Relaxed structures: Pm-3m SrTiO3(100) on P-4m2 InGaP2(001) [zincblende (100)]

2 cells of SrTiO3(100) on 2 of InGaP2(001), with [01-1] along [110]; the film is strained by +2.1% and +2.1% in the plane and −1.0% along its normal. The learned potential PET-MAD placed the film on the substrate, for up to three pairs of terminations. DFT then relaxed up to 6 Å on each side of the interface, with the rest of the substrate held and the rest of the film rigid, and the same atoms of each slab alone.

The interface (8 Ga, 8 In, 30 O, 16 P, 10 Sr and 10 Ti atoms), relaxed in r2SCAN+rVV10:
82
Lattice="3.9847 3.9847 0 -3.9847 3.9847 0 0 0 53.76" pbc="T T F"
Ga -1.991 5.976 6.694
P -1.991 3.791 6.78
P 1.992 4.178 6.78
In -0.001 3.982 8.421
In -0.001 7.968 8.419
P -0.002 1.989 9.979
P 0.003 5.975 9.979
Ga -1.992 1.992 11.276
Ga 1.992 1.992 11.276
P -1.992 3.985 12.583
P 1.992 3.985 12.583
In 0 0 14.131
In 0 3.985 14.131
P 0 1.992 15.679
P 0 5.977 15.679
Ga -1.992 1.992 16.985
Ga 1.992 1.992 16.985
P -1.992 3.985 18.292
P 1.992 3.985 18.292
In 0 0 19.84
In 0 3.985 19.84
P 0 1.992 21.388
P 0 5.977 21.388
Ga -1.992 1.992 22.695
Ga 1.992 1.992 22.695
P -1.992 3.979 24.002
P 1.992 3.992 23.994
In -0.006 0.026 25.551
In 0.006 4.01 25.553
P 0.189 2.013 27.115
P -0.188 6 27.116
Ga -1.992 2.034 27.723
O 1.996 5.916 29.585
Ti 0.099 1.729 29.795
O -0.006 3.944 29.811
Ti -0.125 5.715 29.795
O -0.006 7.926 29.826
O -1.995 5.863 29.973
Sr -2.016 3.749 31.609
Sr 1.959 3.855 31.614
O -0.126 1.946 31.651
O 0.154 5.909 31.655
O -1.96 5.879 33.514
Ti -0.082 1.805 33.588
O 0.029 3.914 33.587
Ti -0.067 5.787 33.581
O 2.019 5.902 33.643
O 0.003 7.902 33.577
O -0.003 1.889 35.503
Sr -1.995 3.881 35.503
Sr 1.989 3.881 35.503
O -0.003 5.873 35.503
Ti -0.003 1.889 37.435
O -0.003 3.881 37.435
O -1.995 5.873 37.435
Ti -0.003 5.873 37.435
O 1.989 5.873 37.435
O -0.003 7.866 37.435
O -0.003 1.889 39.367
Sr -1.995 3.881 39.367
Sr 1.989 3.881 39.367
O -0.003 5.873 39.367
Ti -0.003 1.889 41.299
O -0.003 3.881 41.299
O -1.995 5.873 41.299
Ti -0.003 5.873 41.299
O 1.989 5.873 41.299
O -0.003 7.866 41.299
O -0.009 1.885 43.21
Sr -1.985 3.884 43.157
Sr 1.999 3.884 43.157
O -0.009 5.87 43.21
Ti 0.023 1.901 45.207
O 0.004 3.878 45.158
O -2 5.875 45.156
Ti 0.023 5.886 45.207
O 1.984 5.875 45.156
O 0.003 7.863 45.158
Sr -1.968 3.893 46.834
Sr 2.017 3.893 46.834
O -0.018 1.881 47.077
O -0.018 5.866 47.077

The strained slab of Pm-3m SrTiO3(100) alone (30 O, 10 Sr and 10 Ti atoms), relaxed in r2SCAN+rVV10:
50
Lattice="3.9847 3.9847 0 -3.9847 3.9847 0 0 0 30.72" pbc="T T F"
O 0.036 3.812 6.701
O -1.92 5.841 6.701
O 2.064 5.839 6.701
O 0.036 7.796 6.701
Ti -0.097 1.988 6.774
Ti -0.096 5.972 6.774
Sr -2.052 3.941 8.477
Sr 1.933 3.941 8.477
O 0.039 1.853 8.595
O 0.039 5.838 8.595
Ti -0.089 1.978 10.541
O 0.025 3.848 10.53
O -1.956 5.851 10.53
O 2.029 5.862 10.53
Ti -0.089 5.962 10.541
O 0.015 7.832 10.53
O -0.003 1.894 12.45
Sr -1.995 3.886 12.45
Sr 1.99 3.886 12.45
O -0.003 5.878 12.45
Ti -0.003 1.894 14.382
O -0.003 3.886 14.382
O -1.995 5.878 14.382
Ti -0.003 5.878 14.382
O 1.99 5.878 14.382
O -0.003 7.871 14.382
O -0.003 1.894 16.314
Sr -1.995 3.886 16.314
Sr 1.99 3.886 16.314
O -0.003 5.878 16.314
Ti -0.003 1.894 18.246
O -0.003 3.886 18.246
O -1.995 5.878 18.246
Ti -0.003 5.878 18.246
O 1.99 5.878 18.246
O -0.003 7.871 18.246
Sr -1.985 3.889 20.104
Sr 2 3.889 20.104
O -0.009 1.89 20.156
O -0.009 5.875 20.156
O 0.004 3.883 22.104
O -2 5.88 22.103
O 1.985 5.88 22.103
O 0.004 7.868 22.104
Ti 0.023 1.906 22.154
Ti 0.023 5.891 22.154
Sr -1.968 3.898 23.78
Sr 2.017 3.898 23.78
O -0.018 1.886 24.023
O -0.018 5.871 24.023

The interface (8 Ga, 8 In, 30 O, 16 P, 10 Sr and 10 Ti atoms), relaxed in r2SCAN+rVV10:
82
Lattice="3.9847 3.9847 0 -3.9847 3.9847 0 0 0 53.76" pbc="T T F"
Ga -1.991 5.976 6.671
P -1.991 3.791 6.757
P 1.992 4.178 6.757
In -0.001 3.982 8.398
In -0.001 7.968 8.396
P -0.002 1.989 9.956
P 0.003 5.975 9.956
Ga -1.992 1.992 11.253
Ga 1.992 1.992 11.253
P -1.992 3.985 12.56
P 1.992 3.985 12.56
In 0 0 14.108
In 0 3.985 14.108
P 0 1.992 15.656
P 0 5.977 15.656
Ga -1.992 1.992 16.962
Ga 1.992 1.992 16.962
P -1.992 3.985 18.269
P 1.992 3.985 18.269
In 0 0 19.817
In 0 3.985 19.817
P 0 1.992 21.365
P 0 5.977 21.365
Ga -1.992 1.992 22.672
Ga 1.992 1.992 22.672
P -1.992 3.985 23.965
P 1.993 3.986 23.983
In -0.015 3.957 25.525
In 0.016 7.942 25.525
P 0.175 1.979 27.138
P -0.175 5.963 27.137
Ga 1.992 5.831 27.768
O 1.996 5.588 29.642
Sr -0.033 3.692 29.902
O -1.992 5.314 29.872
Sr 0.002 7.674 29.9
O 1.985 3.566 31.595
Ti -2.022 5.64 31.63
O -0.019 1.575 31.703
O 0.029 5.577 31.696
Ti 1.968 5.641 31.726
O -1.982 3.507 31.771
O -1.987 5.549 33.645
O 1.99 5.482 33.617
Sr -0.01 3.591 33.663
Sr -0.016 7.574 33.661
O -0.004 1.56 35.55
O -1.997 3.553 35.55
O 1.988 3.552 35.55
Ti -1.997 5.545 35.55
O -0.004 5.545 35.55
Ti 1.988 5.545 35.55
Sr -0.004 3.553 37.482
O -1.997 5.545 37.482
O 1.988 5.545 37.482
Sr -0.004 7.537 37.482
O -0.004 1.56 39.414
O -1.997 3.553 39.414
O 1.988 3.552 39.414
Ti -1.997 5.545 39.414
O -0.004 5.545 39.414
Ti 1.988 5.545 39.414
Sr -0.004 3.553 41.346
O -1.997 5.545 41.346
O 1.988 5.545 41.346
Sr -0.004 7.537 41.346
Ti -2.087 5.472 43.249
Ti 1.898 5.472 43.249
O 0.04 1.577 43.266
O -1.97 3.587 43.263
O 2.015 3.587 43.263
O 0.04 5.562 43.266
O -1.954 5.546 45.196
O 2.031 5.546 45.196
Sr -0.072 3.57 45.311
Sr -0.072 7.554 45.311
Ti -2.095 5.635 47.018
Ti 1.89 5.635 47.018
O 0.071 1.529 47.092
O -1.96 3.491 47.105
O 2.024 3.491 47.105
O 0.071 5.513 47.092

The strained slab of Pm-3m SrTiO3(100) alone (30 O, 10 Sr and 10 Ti atoms), relaxed in r2SCAN+rVV10:
50
Lattice="3.9847 3.9847 0 -3.9847 3.9847 0 0 0 30.72" pbc="T T F"
O -1.952 5.545 6.69
O 2.031 5.534 6.691
Sr -0.07 3.582 6.933
Sr -0.075 7.565 6.933
O 0.008 1.571 8.615
O -2.007 3.556 8.612
O 1.98 3.556 8.62
Ti -2.059 5.574 8.566
O 0.009 5.553 8.617
Ti 1.926 5.574 8.566
Sr -0.026 3.568 10.612
O -1.977 5.546 10.552
O 2.008 5.55 10.552
Sr -0.026 7.552 10.612
O -0.001 1.569 12.469
O -1.993 3.561 12.469
O 1.992 3.561 12.469
Ti -1.993 5.553 12.469
O -0.001 5.553 12.469
Ti 1.991 5.553 12.469
Sr -0.001 3.561 14.401
O -1.993 5.553 14.401
O 1.991 5.553 14.401
Sr -0.001 7.546 14.401
O -0.001 1.569 16.333
O -1.993 3.561 16.333
O 1.992 3.561 16.333
Ti -1.993 5.553 16.333
O -0.001 5.553 16.333
Ti 1.991 5.553 16.333
Sr -0.001 3.561 18.265
O -1.993 5.553 18.265
O 1.991 5.553 18.265
Sr -0.001 7.546 18.265
O 0.044 1.586 20.186
O -1.966 3.595 20.182
O 2.018 3.595 20.182
Ti -2.083 5.48 20.169
Ti 1.901 5.48 20.169
O 0.044 5.571 20.186
O -1.951 5.555 22.116
O 2.034 5.555 22.116
Sr -0.069 3.578 22.23
Sr -0.069 7.563 22.23
Ti -2.091 5.644 23.937
Ti 1.894 5.644 23.937
O 0.075 1.537 24.011
O -1.957 3.5 24.024
O 2.028 3.5 24.024
O 0.075 5.522 24.011

The interface (8 Ga, 8 In, 30 O, 16 P, 10 Sr and 10 Ti atoms), relaxed in r2SCAN+rVV10:
82
Lattice="3.9847 3.9847 0 -3.9847 3.9847 0 0 0 53.76" pbc="T T F"
In -0.005 0.008 6.727
P -0.003 2.363 7.063
P -0.003 5.621 7.064
Ga 1.988 1.993 8.455
Ga 1.987 5.978 8.454
P -2.006 3.985 9.787
P 2.007 3.985 9.787
In 0 0 11.334
In 0 3.985 11.334
P 0 1.992 12.882
P 0 5.977 12.882
Ga -1.992 1.992 14.189
Ga 1.992 1.992 14.189
P -1.992 3.985 15.495
P 1.992 3.985 15.495
In 0 0 17.043
In 0 3.985 17.043
P 0 1.992 18.591
P 0 5.977 18.591
Ga -1.992 1.992 19.898
Ga 1.992 1.992 19.898
P -1.992 3.985 21.204
P 1.992 3.985 21.204
In 0 0 22.753
In 0 3.985 22.753
P 0 2.01 24.306
P 0 5.957 24.296
Ga -1.982 5.962 25.627
Ga 1.982 5.959 25.626
P -2.347 3.975 26.973
P 2.345 3.977 26.972
In -0.002 3.904 27.546
O 0.016 4.071 29.649
O -1.978 2.042 29.74
O 1.973 2.033 29.729
Ti -2.124 4.238 29.753
Ti 2.075 4.244 29.755
O -0.002 0.099 29.902
Sr -0.027 2.233 31.561
O 1.922 4.036 31.611
O -1.89 4.051 31.612
Sr -0.041 6.106 31.56
O 0.029 0.088 33.503
O -1.98 2.062 33.537
O 2.009 2.063 33.543
Ti -2.066 4.177 33.543
Ti 1.917 4.177 33.549
O 0.028 4.071 33.579
Sr -0.004 2.098 35.463
O -1.996 4.09 35.463
O 1.988 4.09 35.463
Sr -0.004 6.083 35.463
O -0.004 0.106 37.395
O -1.996 2.098 37.395
O 1.988 2.098 37.395
Ti -1.996 4.09 37.395
O -0.004 4.09 37.395
Ti 1.988 4.09 37.395
Sr -0.004 2.098 39.327
O -1.996 4.09 39.327
O 1.988 4.09 39.327
Sr -0.004 6.083 39.327
O -0.004 0.106 41.259
O -1.996 2.098 41.259
O 1.988 2.098 41.259
Ti -1.996 4.09 41.259
O -0.004 4.09 41.259
Ti 1.988 4.09 41.259
Sr 0.006 2.102 43.117
Sr 0.006 6.086 43.117
O -2.003 4.087 43.17
O 1.982 4.087 43.17
O -0.009 0.108 45.116
O -1.99 2.095 45.117
O 1.995 2.095 45.117
O -0.009 4.092 45.116
Ti -1.97 4.103 45.167
Ti 2.014 4.103 45.167
Sr 0.024 2.11 46.793
Sr 0.023 6.095 46.793
O -2.011 4.083 47.037
O 1.973 4.083 47.037
